Relaxed surfaces of BeHfTe (Cmcm)

Miller indices refer to the conventional cell with roughly a = 3.5 Å, b = 18.4 Å, c = 3.7 Å. A slab's termination, or an adsorbate's site, needn't be the most stable one. Unless it was free, the lattice is the bulk crystal's, which may come from another functional.

A (261) slab (16 Be, 16 Hf and 16 Te atoms), relaxed in r2SCAN+rVV10:
48
Lattice="8.222 0 0 2.4646 10.1565 0 0 0 26.2618" pbc="T T F"
Te 5.13 8.908 7.134
Be 1.037 0.509 7.614
Te 5.842 3.067 7.752
Hf 3.437 1.428 8.061
Hf 7.468 8.883 8.74
Be 9.965 9.969 8.723
Be 5.83 1.019 8.95
Te 2.448 3.893 9.153
Hf 8.324 2.148 9.293
Te 10.008 7.784 9.545
Hf 4.159 9.644 9.947
Be 4.179 0.59 10.266
Be 2.536 1.861 10.459
Te 7.433 4.74 10.627
Hf 4.993 3.019 10.677
Hf 6.658 0.186 11.293
Te 6.539 8.565 11.353
Be 0.861 1.351 11.621
Be 7.424 2.616 11.782
Hf 1.642 3.781 12.139
Te 4.102 5.522 12.071
Hf 3.277 1.022 12.791
Te 3.277 9.384 12.758
Be 5.753 2.147 12.996
Be 4.109 3.441 13.266
Hf 6.584 4.566 13.47
Te 9.049 6.36 13.504
Hf 8.219 1.807 14.123
Te 5.759 0.065 14.191
Be 2.437 2.971 14.48
Be 9.001 4.237 14.64
Te 5.788 7.179 14.909
Hf 3.204 5.401 14.969
Te 2.428 0.848 15.635
Hf 4.868 2.568 15.585
Be 7.325 3.726 15.803
Be 5.683 4.998 15.995
Hf 8.167 6.1 16.315
Te 2.318 7.96 16.717
Hf 1.537 3.44 16.969
Te 7.414 1.695 17.109
Be 4.031 4.568 17.312
Be 2.361 5.775 17.538
Hf 4.858 6.861 17.521
Hf 6.425 4.16 18.201
Te 4.02 2.52 18.51
Be 8.825 5.078 18.647
Te 7.196 6.836 19.127

A (151) slab (10 Be, 10 Hf and 10 Te atoms), relaxed in r2SCAN+rVV10:
30
Lattice="5.1992 0 0 1.2965 11.0032 0 0 0 27.8426" pbc="T T F"
Te 5.894 9.607 7.211
Hf 3.333 10.146 8.567
Be 4.483 0.063 8.984
Te 3.232 7.487 9.545
Be 0.674 0.011 10.514
Hf 5.813 8.779 10.514
Be 3.232 9.407 11.034
Hf 3.211 0.575 11.104
Te 5.841 5.98 11.691
Te 0.626 1.97 11.81
Hf 3.248 7.201 12.606
Be 4.523 9.462 12.665
Be 5.849 7.911 13.098
Hf 1.916 10.192 13.148
Te 3.273 4.45 13.773
Te 3.228 0.411 14.07
Hf 0.682 5.673 14.695
Be 1.949 7.954 14.745
Be 3.274 6.402 15.177
Hf 4.549 8.663 15.237
Te 0.676 2.891 16.033
Te 1.956 9.885 16.151
Hf 3.29 4.286 16.739
Be 4.565 6.458 16.809
Be 0.628 4.851 17.328
Hf 1.985 7.085 17.329
Te 4.566 8.377 18.297
Be 2.018 4.798 18.859
Hf 4.465 5.719 19.276
Te 1.903 6.257 20.632

A (241) slab (14 Be, 14 Hf and 14 Te atoms), relaxed in r2SCAN+rVV10:
42
Lattice="8.222 0 0 -2.4679 9.468 0 0 0 25.3662" pbc="T T F"
Te 0.186 8.36 6.924
Be 1.037 0.564 7.68
Hf 3.443 1.399 8.221
Te 5.86 3.063 8.169
Hf 2.536 8.091 8.499
Be 5.03 9.169 8.663
Be 5.823 0.857 9.046
Te 5.074 6.882 9.139
Hf 0.086 1.935 9.579
Te 2.439 3.684 9.643
Hf -0.784 8.66 9.823
Be 4.173 0.24 10.286
Be 2.527 1.466 10.652
Hf 4.983 2.584 11.043
Te 1.603 7.379 11.017
Te -0.802 4.293 11.313
Hf 4.182 9.167 11.263
Be 0.849 0.797 11.749
Be 7.416 2.028 12.121
Hf 1.655 3.133 12.547
Te -1.647 8.002 12.584
Hf 3.274 0.292 12.819
Te 4.109 4.891 12.782
Be 5.735 1.397 13.245
Be 4.08 2.628 13.617
Hf 6.502 3.726 14.103
Te 3.264 8.6 14.054
Hf -0.054 0.841 14.323
Te 0.858 5.515 14.349
Be 2.403 1.959 14.714
Be 0.756 3.185 15.08
Hf 3.245 4.233 15.543
Te 0.022 9.209 15.723
Hf 4.843 1.49 15.787
Te 5.609 6.011 16.227
Be 7.328 2.568 16.32
Be 5.654 3.725 16.703
Hf -0.075 4.802 16.867
Hf 1.486 2.026 17.145
Te 7.291 0.363 17.197
Be 3.893 2.862 17.687
Te 2.275 4.533 18.443
